Relaxed structures from a DFT study of an O vacancy holding one H in amorphous In-Ga-Zn oxide (In:Ga:Zn = 1:3:2)

They can include metastable forms and reference structures, such as a clean host or a free molecule. Learned potentials proposed many of the starting structures, and made any amorphous part.

A periodic cell (Ga36HIn12O95Zn24, charge +1), relaxed in r2SCAN:
168
Lattice="12.9295 0 0 0 12.9295 0 0 0 12.9295" pbc="T T T"
Ga 4.004 6.647 0.11
O 1.746 11.427 0.107
Ga 1.032 7.654 0.266
O 6.796 1.887 0.404
O 2.096 2.028 0.526
Ga 3.897 1.957 0.624
O 5.512 7.604 0.595
O 4.661 10.456 0.753
O 4.26 0.16 0.921
In 8.269 3.427 0.924
Ga 7.171 6.685 1.033
O 6.32 4.973 1.059
O 0.402 6.145 1.071
Ga 11.018 9.705 1.348
In 11.251 6.04 1.407
O 3.321 5.633 1.475
O 10.322 12.6 1.632
O 0.284 0.593 1.702
O 1.505 8.731 1.71
Ga 1.315 10.59 1.712
O 7.277 12.146 1.662
O 9.092 5.109 1.824
Ga 6.85 1.006 2.03
O 10.767 7.963 2.036
O 12.398 10.786 2.004
O 4.433 2.952 2.095
Ga 4.804 4.746 2.138
O 9.325 9.985 2.106
Ga 1.34 1.988 2.216
Zn 1.507 5.192 2.329
Ga 8.921 11.703 2.442
In 4.965 11.645 2.502
O 8.303 2.018 2.557
O 7.439 7.627 2.579
Ga 11.911 12.672 2.63
O 0.69 3.542 2.812
O 2.659 11.356 2.792
Ga 9.117 8.314 3.065
O 11.367 5.166 3.276
Ga 2.197 8.029 3.329
O 5.648 0.632 3.405
O 3.965 8.404 3.49
Zn 5.653 7.547 3.553
O 2.335 1.302 3.675
O 11.235 1.296 3.711
Ga 9.392 4.989 3.659
O 5.245 5.589 3.659
Zn 4.118 1.972 3.776
Zn 11.968 3.346 3.846
O 1.597 6.395 3.945
Ga 9.384 1.506 4.014
Ga 1.867 12.476 4.027
O 9.125 12.429 4.109
O 9.53 6.785 4.27
O 5.46 10.712 4.262
O 0.019 12.393 4.272
O 9.857 3.404 4.529
O 1.618 9.352 4.473
O 8.935 9.377 4.643
Zn 11.526 6.498 4.688
In 3.633 9.939 4.995
O 7.881 4.897 5.119
Zn 7.005 9.856 5.091
Zn 6.286 1.102 5.297
O 4.999 2.648 5.325
In 5.829 4.504 5.27
O 6.448 7.967 5.322
Ga 12.127 0.751 5.433
O 8.129 1.639 5.434
Zn 8.006 6.861 5.548
O 2.775 11.897 5.536
O 12.431 2.656 5.673
Ga 1.439 5.834 5.709
O 11.639 8.065 5.836
Zn 0.41 9.022 5.832
Ga 9.429 11.771 5.833
O 12.594 5.331 5.866
Ga 8.527 3.335 6.067
Ga 9.974 8.859 6.078
O 2.356 4.353 6.24
O 10.595 0.215 6.327
O 7.706 11.239 6.314
O 0.602 0.561 6.761
In 1.349 2.56 6.774
O 5.088 5.572 6.847
Zn 5.171 7.579 6.791
O 3.821 8.916 6.773
O 10.419 10.486 6.775
Ga 11.661 3.975 6.894
O 1.192 7.293 6.934
Ga 1.553 11.916 6.927
O 5.896 0.525 7.146
O 8.972 7.678 7.062
O 0.489 10.451 7.133
O 9.949 3.094 7.297
O 7.179 3.547 7.44
Zn 3.886 4.028 7.392
O 10.773 5.48 7.602
Zn 4.027 0.502 7.725
Zn 9.905 1.231 7.799
In 12.193 6.914 7.803
Ga 6.993 12.05 7.763
O 3.082 2.218 7.882
Zn 2.486 8.336 7.997
O 0.014 3.42 8.206
O 2.73 12.1 8.319
Zn 6.323 5.211 8.407
O 6.219 7.62 8.41
In 11.781 10.515 8.42
Zn 6.493 2.026 8.457
Zn 9.392 4.576 8.538
O 8.441 12.918 8.517
Ga 8.071 7.617 8.638
H 11.889 8.576 8.633
O 5.917 11.11 8.928
O 4.791 4.204 9.188
O 8.031 5.809 9.224
O 3.229 7.042 9.423
Zn 6.098 9.224 9.534
O 4.795 0.949 9.594
O 10.688 0.985 9.564
O 2.162 9.482 9.627
Ga 0.448 4.267 9.787
O 12.757 6.003 9.772
O 8.046 9.018 9.791
Ga 2.001 11.337 9.849
O 10.417 10.934 9.934
O 0.152 11.591 9.854
Ga 3.645 5.392 10.036
Ga 9.48 12.513 10.007
In 3.186 2.238 10.122
O 2.249 4.153 10.127
In 12.641 0.961 10.196
O 7.179 1.975 10.246
Ga 5.037 12.121 10.159
O 9.942 4.011 10.323
O 10.171 7.37 10.547
O 1.702 0.881 10.71
Ga 3.212 8.421 10.671
Zn 8.766 2.582 10.959
O 12.658 3.059 11.013
O 3.482 11.587 10.979
Ga 11.827 6.867 11.13
O 4.901 9.061 11.055
In 8.915 5.758 11.207
Zn 11.769 11.134 11.449
Ga 6.135 1.404 11.618
O 4.519 5.57 11.646
In 9.083 8.973 11.578
Ga 11.133 3.671 11.729
O 5.972 12.513 11.691
O 8.933 12.849 11.72
O 4.606 2.535 11.899
O 7.741 4.155 11.919
O 12.088 0.062 12.036
O 12.71 8.15 12.015
Zn 5.836 4.276 12.061
O 11.084 5.449 12.318
O 2.676 7.681 12.297
O 7.399 9.903 12.492
O 10.667 9.98 12.515
O 8.297 7.144 12.604
Zn 7.557 11.793 12.588
O 9.994 2.556 12.689
Ga 5.712 9.27 12.72
Zn 1.012 0.397 12.766
Ga 3.567 11.683 12.821
Zn 10.405 0.587 12.874

A periodic cell (Ga36HIn12O95Zn24, charge +1), relaxed in HSE06:
168
Lattice="12.9295 0 0 0 12.9295 0 0 0 12.9295" pbc="T T T"
Ga 4.004 6.645 0.114
O 1.75 11.428 0.116
Ga 1.041 7.654 0.273
O 6.794 1.891 0.407
O 2.091 2.019 0.538
Ga 3.887 1.95 0.625
O 5.506 7.603 0.598
O 4.668 10.466 0.757
O 4.255 0.155 0.919
In 8.273 3.417 0.924
Ga 7.164 6.673 1.037
O 6.297 4.977 1.058
O 0.405 6.154 1.079
Ga 11.011 9.71 1.336
In 11.263 6.054 1.406
O 3.32 5.633 1.474
O 10.328 12.602 1.638
O 0.27 0.604 1.704
O 1.508 8.73 1.714
Ga 1.31 10.586 1.71
O 7.298 12.149 1.655
O 9.052 5.101 1.821
Ga 6.857 0.994 2.023
O 10.745 7.964 2.009
O 12.395 10.78 1.994
O 4.421 2.953 2.086
Ga 4.793 4.743 2.137
O 9.336 9.994 2.119
Ga 1.336 1.983 2.224
Zn 1.503 5.192 2.335
Ga 8.929 11.71 2.447
O 8.307 2.008 2.547
In 4.942 11.645 2.509
O 7.438 7.63 2.567
Ga 11.911 12.676 2.633
O 0.698 3.536 2.821
O 2.649 11.355 2.787
Ga 9.111 8.315 3.056
O 11.342 5.169 3.246
Ga 2.196 8.028 3.333
O 5.655 0.62 3.392
O 3.958 8.406 3.491
Ga 9.385 4.986 3.639
Zn 5.647 7.544 3.553
O 2.345 1.286 3.664
O 11.235 1.288 3.724
O 5.248 5.582 3.652
Zn 4.129 1.962 3.761
Zn 11.986 3.378 3.875
Ga 9.391 1.514 4.006
O 1.617 6.394 3.951
Ga 1.867 12.469 4.028
O 9.127 12.43 4.113
O 9.523 6.778 4.256
O 5.44 10.707 4.255
O 0.022 12.392 4.264
O 9.852 3.413 4.515
O 1.617 9.339 4.482
O 8.928 9.359 4.642
Zn 11.494 6.491 4.701
In 3.628 9.92 4.998
O 7.875 4.895 5.125
Zn 7.001 9.866 5.09
Zn 6.302 1.115 5.297
O 5.025 2.655 5.294
In 5.832 4.508 5.253
O 6.447 7.971 5.314
Ga 12.133 0.747 5.43
O 8.148 1.646 5.431
Zn 8.007 6.87 5.537
O 2.77 11.871 5.526
O 12.44 2.635 5.686
Ga 1.41 5.817 5.701
O 12.582 5.268 5.763
O 11.63 8.061 5.849
Zn 0.392 9.025 5.827
Ga 9.434 11.782 5.834
Ga 8.539 3.342 6.061
Ga 9.969 8.86 6.077
O 10.614 0.206 6.34
O 2.341 4.353 6.251
O 7.717 11.244 6.323
O 0.629 0.559 6.739
In 1.35 2.558 6.785
O 5.119 5.555 6.841
Zn 5.188 7.574 6.793
O 3.797 8.874 6.751
O 10.421 10.486 6.76
Ga 11.69 3.992 6.884
O 1.156 7.258 6.946
Ga 1.562 11.912 6.922
O 5.901 0.522 7.149
O 8.967 7.683 7.061
O 0.481 10.461 7.127
O 9.972 3.134 7.283
O 7.21 3.523 7.45
Zn 3.874 4.049 7.399
O 10.839 5.508 7.605
Zn 4.029 0.512 7.739
Zn 9.933 1.262 7.787
Ga 7.002 12.056 7.767
O 3.079 2.224 7.885
In 12.194 6.968 7.865
Zn 2.488 8.291 7.998
O 0.036 3.454 8.195
O 2.735 12.088 8.315
Zn 6.347 5.154 8.396
O 6.221 7.667 8.408
In 11.781 10.56 8.395
O 8.437 0.025 8.513
Zn 6.54 1.995 8.456
Zn 9.447 4.619 8.538
Ga 8.058 7.628 8.631
H 11.877 8.604 8.664
O 5.933 11.131 8.945
O 4.782 4.219 9.185
O 8.038 5.819 9.208
O 3.224 7.03 9.438
O 10.713 0.991 9.547
O 4.778 0.947 9.605
Zn 6.119 9.245 9.558
O 2.173 9.465 9.623
Ga 0.452 4.273 9.793
O 12.76 6.008 9.802
O 8.066 9.006 9.806
Ga 2.006 11.31 9.834
O 0.166 11.589 9.845
O 10.433 10.973 9.894
Ga 9.488 12.539 9.991
In 3.177 2.236 10.119
O 2.25 4.146 10.138
Ga 3.643 5.385 10.053
In 12.642 0.957 10.216
Ga 5.028 12.127 10.167
O 7.167 1.979 10.264
O 9.927 4.031 10.334
O 10.168 7.351 10.581
O 1.69 0.911 10.71
Ga 3.219 8.413 10.674
Zn 8.745 2.609 10.973
O 12.635 3.067 10.997
O 3.473 11.586 10.979
O 4.899 9.062 11.065
In 8.891 5.76 11.199
Ga 11.823 6.856 11.161
Zn 11.753 11.127 11.429
Ga 6.124 1.403 11.627
In 9.065 8.943 11.603
Ga 11.123 3.678 11.73
O 4.516 5.568 11.655
O 5.967 12.517 11.692
O 8.942 12.834 11.705
O 4.598 2.527 11.905
O 7.735 4.166 11.935
O 12.082 0.051 12.031
O 12.705 8.139 12.039
Zn 5.822 4.264 12.085
O 11.091 5.44 12.342
O 2.679 7.679 12.3
O 7.39 9.895 12.488
O 10.648 9.97 12.503
O 8.27 7.13 12.595
Zn 7.556 11.787 12.578
O 9.988 2.558 12.682
Ga 5.706 9.267 12.731
Zn 1.004 0.391 12.777
Ga 3.566 11.678 12.822
Zn 10.399 0.582 12.872

A periodic cell (Ga36HIn12O95Zn24, net moment 1 μB), relaxed in r2SCAN:
168
Lattice="12.9295 0 0 0 12.9295 0 0 0 12.9295" pbc="T T T"
Ga 4.069 6.607 0.081
O 1.76 11.412 0.103
Ga 1.155 7.54 0.311
O 6.782 1.882 0.416
O 2.069 2.027 0.559
Ga 3.872 1.962 0.627
O 5.525 7.579 0.625
In 8.325 3.374 0.849
O 4.668 10.456 0.756
O 4.245 0.163 0.928
O 6.154 4.983 0.912
O 0.615 5.976 1.051
Ga 7.261 6.534 1.113
In 11.499 6.254 1.194
Ga 11.04 9.703 1.317
O 3.345 5.655 1.475
O 10.332 12.544 1.62
O 0.285 0.564 1.717
O 1.571 8.695 1.706
Ga 1.339 10.558 1.703
O 7.267 12.137 1.664
O 8.579 5.123 1.912
Ga 6.87 1.003 2.039
O 12.426 10.764 1.99
O 4.376 2.949 2.115
Ga 4.804 4.731 2.125
O 10.819 8.002 2.1
O 9.325 9.978 2.056
Ga 1.319 1.961 2.259
Zn 1.628 5.096 2.385
Ga 8.916 11.686 2.445
O 8.362 1.977 2.51
O 7.431 7.692 2.547
In 4.968 11.651 2.505
Ga 11.909 12.643 2.638
O 2.671 11.336 2.789
O 0.73 3.514 2.916
O 11.235 5.218 3.008
Ga 9.115 8.33 3.049
Ga 2.254 8.004 3.331
O 5.659 0.649 3.408
Zn 5.696 7.548 3.526
O 4.008 8.403 3.512
Ga 9.343 5.016 3.572
O 5.317 5.574 3.627
O 11.233 1.229 3.719
O 2.339 1.257 3.692
Zn 4.106 1.966 3.792
Zn 11.989 3.548 3.91
O 1.659 6.372 3.928
Ga 9.411 1.524 3.999
Ga 1.865 12.434 4.033
O 9.088 12.42 4.111
O 9.484 6.792 4.245
O 5.461 10.736 4.279
O 0.022 12.343 4.287
O 9.893 3.455 4.473
Zn 11.486 6.523 4.493
O 1.645 9.336 4.453
O 8.929 9.401 4.623
In 3.65 9.925 5.011
Zn 7.004 9.852 5.09
O 7.887 4.908 5.168
Zn 6.296 1.132 5.295
O 4.98 2.664 5.337
In 5.843 4.512 5.271
O 6.445 7.965 5.334
Ga 12.113 0.723 5.422
O 8.138 1.688 5.395
O 12.528 5.183 5.512
Zn 8.01 6.865 5.569
O 2.764 11.868 5.551
O 12.417 2.6 5.683
Ga 1.36 5.777 5.658
O 11.626 8.074 5.657
Zn 0.388 9.008 5.762
Ga 9.433 11.761 5.828
Ga 9.983 8.862 6.041
Ga 8.533 3.363 6.075
O 2.307 4.328 6.229
O 10.57 0.223 6.327
O 7.722 11.209 6.336
O 10.468 10.478 6.743
O 0.573 0.517 6.79
In 1.308 2.538 6.801
Ga 11.669 4.008 6.807
Zn 5.172 7.571 6.813
O 3.793 8.885 6.781
O 5.09 5.562 6.858
O 1.121 7.227 6.872
Ga 1.538 11.881 6.94
O 5.881 0.508 7.118
O 8.983 7.707 7.067
O 0.533 10.36 7.156
O 9.958 3.143 7.284
Zn 3.874 4.009 7.339
O 7.143 3.511 7.43
O 10.832 5.534 7.481
Zn 4.007 0.491 7.703
Zn 9.92 1.271 7.791
In 12.103 7.086 7.788
Ga 6.99 12.055 7.753
O 3.059 2.204 7.865
Zn 2.415 8.295 7.956
O 0.001 3.547 8.17
O 2.733 12.077 8.317
Zn 6.359 5.169 8.408
O 6.235 7.628 8.422
In 11.812 10.433 8.432
O 8.434 0.018 8.488
Zn 6.444 2.017 8.463
Zn 9.51 4.677 8.539
Ga 8.087 7.622 8.66
O 5.921 11.125 8.933
O 4.772 4.167 9.16
O 8.079 5.813 9.23
O 3.241 7.048 9.352
Zn 6.122 9.239 9.548
O 4.775 0.962 9.56
O 10.684 0.997 9.56
O 2.163 9.461 9.628
Ga 0.385 4.395 9.779
O 12.756 6.163 9.767
O 8.059 9.042 9.797
Ga 2.002 11.316 9.846
O 0.166 11.618 9.831
H 12.414 8.881 9.945
O 10.428 10.947 9.874
Ga 3.624 5.391 9.969
Ga 9.47 12.509 9.965
In 3.172 2.277 10.103
O 2.204 4.193 10.073
Ga 5.027 12.145 10.148
In 12.645 0.992 10.198
O 7.164 1.934 10.244
O 10 3.999 10.281
O 10.174 7.412 10.585
Ga 3.264 8.403 10.623
O 1.702 0.922 10.72
Zn 8.757 2.629 10.848
Ga 11.985 7.558 10.794
O 12.656 3.114 10.983
O 3.48 11.589 10.97
O 4.92 9.054 11.064
In 9.038 5.748 11.276
Zn 11.731 11.175 11.404
Ga 6.125 1.417 11.641
O 4.511 5.58 11.56
In 9.027 8.947 11.633
O 5.938 12.527 11.695
O 8.937 12.731 11.693
Ga 11.119 3.619 11.764
O 4.58 2.529 11.893
O 7.751 4.145 11.871
O 12.095 0.071 12.028
Zn 5.845 4.298 11.979
O 2.695 7.635 12.235
O 12.443 7.837 12.528
O 7.371 9.902 12.506
O 10.691 9.961 12.471
O 9.937 2.429 12.603
O 10.72 5.184 12.584
O 8.269 7.129 12.617
Zn 7.517 11.786 12.585
Zn 1.014 0.389 12.78
Ga 5.712 9.222 12.761
Ga 3.584 11.68 12.814
Zn 10.371 0.515 12.855

A periodic cell (Ga36HIn12O95Zn24, net moment 1 μB), relaxed in HSE06:
168
Lattice="12.9295 0 0 0 12.9295 0 0 0 12.9295" pbc="T T T"
Ga 4.076 6.608 0.091
O 1.763 11.41 0.111
Ga 1.161 7.544 0.31
O 6.78 1.885 0.42
O 2.064 2.014 0.566
Ga 3.863 1.956 0.626
O 5.521 7.593 0.624
O 4.676 10.469 0.755
O 4.242 0.16 0.921
In 8.337 3.356 0.856
O 6.122 5.012 0.915
O 0.606 5.987 1.047
Ga 7.252 6.531 1.112
In 11.503 6.258 1.189
Ga 11.034 9.704 1.313
O 3.337 5.662 1.478
O 10.339 12.544 1.627
O 0.269 0.576 1.718
O 1.571 8.693 1.708
Ga 1.335 10.552 1.703
O 7.287 12.137 1.655
O 8.546 5.092 1.919
Ga 6.875 0.989 2.031
O 12.424 10.757 1.985
O 4.364 2.954 2.102
Ga 4.786 4.734 2.128
O 10.801 7.997 2.074
O 9.336 9.984 2.075
Ga 1.316 1.957 2.261
Zn 1.612 5.103 2.382
Ga 8.923 11.691 2.449
O 8.366 1.96 2.503
O 7.432 7.684 2.542
In 4.949 11.648 2.506
Ga 11.909 12.644 2.642
O 2.662 11.337 2.783
O 0.729 3.509 2.912
O 11.226 5.226 2.994
Ga 9.11 8.328 3.045
Ga 2.249 8.004 3.334
O 5.663 0.634 3.393
Zn 5.689 7.542 3.529
O 3.999 8.398 3.518
Ga 9.343 5.014 3.558
O 5.306 5.567 3.628
O 2.348 1.247 3.677
O 11.229 1.221 3.73
Zn 4.118 1.957 3.771
Zn 11.995 3.566 3.916
O 1.655 6.375 3.932
Ga 9.414 1.528 3.993
Ga 1.866 12.433 4.031
O 9.092 12.416 4.115
O 9.479 6.782 4.233
O 5.444 10.725 4.265
O 0.026 12.35 4.279
O 9.887 3.46 4.458
Zn 11.472 6.524 4.495
O 1.646 9.329 4.459
O 8.924 9.382 4.626
In 3.646 9.911 5.012
Zn 7.002 9.861 5.09
O 7.879 4.904 5.176
Zn 6.307 1.14 5.296
O 5.007 2.669 5.302
In 5.844 4.515 5.26
O 6.449 7.968 5.326
Ga 12.118 0.73 5.418
O 8.15 1.694 5.39
O 12.518 5.177 5.499
O 2.76 11.848 5.54
Zn 8.016 6.87 5.561
O 12.421 2.603 5.691
Ga 1.346 5.777 5.654
O 11.622 8.077 5.655
Zn 0.378 9.022 5.763
Ga 9.438 11.765 5.83
Ga 9.982 8.859 6.043
Ga 8.537 3.367 6.071
O 2.294 4.335 6.234
O 10.588 0.212 6.333
O 7.728 11.221 6.34
O 10.463 10.475 6.74
O 0.601 0.53 6.758
In 1.307 2.547 6.807
Ga 11.677 4.014 6.812
O 5.11 5.552 6.85
Zn 5.192 7.571 6.811
O 3.788 8.863 6.765
O 1.113 7.216 6.875
Ga 1.544 11.889 6.931
O 5.886 0.51 7.125
O 8.983 7.706 7.068
O 0.514 10.388 7.144
O 9.966 3.159 7.273
O 7.167 3.499 7.441
Zn 3.858 4.037 7.351
O 10.863 5.54 7.503
Zn 4.008 0.504 7.715
Zn 9.941 1.282 7.782
In 12.115 7.095 7.803
Ga 6.998 12.063 7.757
O 3.054 2.215 7.866
Zn 2.433 8.262 7.958
O 0.014 3.56 8.165
O 2.733 12.073 8.309
Zn 6.37 5.141 8.403
O 6.245 7.658 8.418
In 11.812 10.456 8.415
O 8.435 0.037 8.494
Zn 6.474 2.001 8.466
Zn 9.528 4.689 8.547
Ga 8.086 7.621 8.659
O 5.934 11.143 8.945
O 4.761 4.186 9.159
O 8.08 5.817 9.231
O 3.241 7.037 9.371
O 10.714 0.987 9.542
O 4.758 0.961 9.569
Zn 6.143 9.253 9.561
O 2.178 9.448 9.624
Ga 0.389 4.395 9.781
O 12.763 6.162 9.773
O 8.077 9.026 9.81
O 10.444 10.966 9.849
Ga 2.008 11.293 9.829
O 0.179 11.607 9.827
H 12.407 8.872 9.928
Ga 3.62 5.386 9.993
Ga 9.486 12.521 9.956
In 3.163 2.275 10.099
O 2.204 4.186 10.083
In 12.645 0.988 10.218
Ga 5.02 12.15 10.152
O 7.148 1.947 10.262
O 9.979 4.003 10.296
O 10.174 7.396 10.614
Ga 3.271 8.398 10.63
O 1.69 0.949 10.714
Ga 11.982 7.549 10.797
Zn 8.735 2.641 10.88
O 12.634 3.123 10.975
O 3.472 11.592 10.968
O 4.921 9.06 11.066
In 9.03 5.744 11.286
Zn 11.731 11.154 11.389
Ga 6.114 1.416 11.65
O 4.506 5.577 11.574
In 9.02 8.923 11.648
O 5.938 12.53 11.692
O 8.948 12.73 11.68
Ga 11.109 3.629 11.766
O 4.572 2.522 11.897
O 7.749 4.152 11.903
O 12.092 0.054 12.023
Zn 5.835 4.29 12.006
O 2.703 7.638 12.243
O 12.461 7.845 12.518
O 7.371 9.898 12.495
O 10.677 9.95 12.469
O 9.941 2.431 12.61
O 10.715 5.184 12.596
O 8.255 7.118 12.615
Zn 7.522 11.782 12.572
Zn 1.004 0.379 12.792
Ga 5.711 9.228 12.761
Ga 3.581 11.678 12.813
Zn 10.374 0.509 12.855

A periodic cell (Ga36HIn12O95Zn24, charge -1), relaxed in r2SCAN:
168
Lattice="12.9295 0 0 0 12.9295 0 0 0 12.9295" pbc="T T T"
Ga 4.061 6.603 0.088
O 1.759 11.385 0.104
O 6.803 1.882 0.398
Ga 1.158 7.481 0.371
O 2.06 2.016 0.539
Ga 3.863 1.957 0.613
O 5.511 7.586 0.618
O 4.669 10.458 0.744
In 8.384 3.353 0.821
O 4.237 0.159 0.911
O 6.123 5 0.896
O 0.64 5.885 1.059
Ga 7.251 6.521 1.103
In 11.513 6.221 1.206
Ga 11.055 9.655 1.307
O 3.35 5.679 1.508
O 7.28 12.132 1.64
O 10.337 12.547 1.612
O 0.269 0.562 1.691
O 1.599 8.667 1.726
Ga 1.341 10.53 1.707
O 8.537 5.093 1.916
Ga 6.895 0.998 2.02
O 9.329 9.969 2.03
O 12.429 10.738 1.992
O 4.365 2.95 2.095
Ga 4.805 4.73 2.134
O 10.793 7.973 2.121
Ga 1.309 1.951 2.239
Zn 1.648 5.078 2.438
Ga 8.927 11.674 2.432
O 8.381 1.972 2.497
O 7.412 7.681 2.532
In 4.963 11.654 2.492
Ga 11.908 12.639 2.633
O 2.671 11.325 2.782
O 0.742 3.491 2.94
O 11.212 5.198 3.006
Ga 9.098 8.319 3.03
O 5.674 0.647 3.382
Ga 2.274 7.992 3.36
Zn 5.698 7.521 3.539
O 4.025 8.398 3.532
O 2.352 1.238 3.647
Ga 9.323 5.004 3.566
O 5.326 5.544 3.649
O 11.242 1.234 3.712
Zn 4.111 1.952 3.763
Zn 12.003 3.574 3.942
Ga 9.419 1.526 4
O 1.669 6.367 3.957
Ga 1.869 12.429 4.027
O 9.083 12.428 4.093
O 9.452 6.774 4.229
O 5.451 10.753 4.273
O 0.026 12.355 4.279
O 9.876 3.45 4.475
Zn 11.464 6.546 4.467
O 1.661 9.338 4.457
O 8.874 9.387 4.584
In 3.65 9.936 5.021
Zn 6.992 9.863 5.077
O 7.876 4.914 5.177
Zn 6.298 1.122 5.284
O 4.971 2.637 5.312
In 5.841 4.48 5.304
O 6.43 7.973 5.34
Ga 12.114 0.744 5.419
O 8.132 1.696 5.392
O 12.5 5.167 5.452
O 11.606 8.143 5.495
O 2.78 11.894 5.546
Zn 8 6.878 5.555
O 12.402 2.618 5.713
Ga 1.305 5.812 5.696
Zn 0.359 9.024 5.742
Ga 9.421 11.805 5.828
Ga 9.988 8.891 5.976
Ga 8.537 3.373 6.073
O 10.54 0.295 6.298
O 2.273 4.364 6.259
O 7.702 11.239 6.313
O 10.459 10.514 6.666
O 0.584 0.54 6.775
In 1.295 2.561 6.822
Ga 11.695 4.082 6.829
Zn 5.158 7.574 6.813
O 3.788 8.891 6.788
O 5.076 5.57 6.861
O 1.057 7.246 6.887
Ga 1.533 11.894 6.931
O 8.988 7.736 7.033
O 5.877 0.516 7.116
O 0.555 10.381 7.109
O 9.961 3.22 7.293
O 7.102 3.519 7.395
Zn 3.834 4.062 7.371
O 10.941 5.623 7.554
Zn 4.001 0.511 7.684
Zn 9.939 1.322 7.794
Ga 6.994 12.069 7.752
O 3.058 2.228 7.869
Zn 2.378 8.295 7.931
In 12.031 7.311 7.956
O 0.008 3.589 8.19
O 2.742 12.094 8.303
Zn 6.368 5.188 8.406
O 6.239 7.624 8.416
In 11.793 10.163 8.389
O 8.454 0.019 8.468
Zn 6.416 2.039 8.453
Zn 9.582 4.759 8.548
Ga 8.093 7.639 8.624
O 5.933 11.126 8.936
O 4.783 4.185 9.165
O 8.105 5.835 9.217
O 3.236 7.036 9.34
O 4.769 0.969 9.553
O 10.683 1.008 9.557
Zn 6.125 9.233 9.555
O 2.188 9.457 9.596
Ga 0.377 4.433 9.811
O 8.067 9.031 9.792
O 10.461 10.914 9.825
Ga 2.002 11.305 9.815
O 0.176 11.591 9.778
O 12.781 6.202 9.906
Ga 9.511 12.467 9.922
Ga 3.619 5.39 9.981
In 3.158 2.272 10.106
O 2.205 4.19 10.081
Ga 5.019 12.151 10.134
In 12.65 0.932 10.172
O 7.158 1.952 10.225
O 10.012 4.01 10.28
H 12.647 9.015 10.506
Ga 3.244 8.384 10.616
O 1.703 0.906 10.719
O 10.232 7.422 10.658
Zn 8.769 2.621 10.814
Ga 12.039 7.62 10.937
O 12.663 3.096 10.977
O 3.477 11.581 10.956
O 4.906 9.034 11.056
In 9.065 5.751 11.288
Zn 11.798 11.069 11.322
Ga 6.133 1.423 11.628
O 4.503 5.574 11.57
In 9.035 8.951 11.632
O 8.94 12.697 11.644
O 5.936 12.534 11.681
Ga 11.127 3.588 11.758
O 4.582 2.527 11.887
O 7.761 4.145 11.865
Zn 5.855 4.299 11.976
O 12.105 12.928 11.993
O 2.663 7.611 12.232
O 7.36 9.9 12.477
O 10.692 9.965 12.471
O 9.942 2.37 12.559
O 8.252 7.126 12.607
Zn 7.52 11.782 12.558
O 10.668 5.097 12.655
O 12.376 7.776 12.74
Ga 5.705 9.218 12.748
Zn 1 0.361 12.764
Zn 10.386 0.441 12.806
Ga 3.575 11.673 12.801
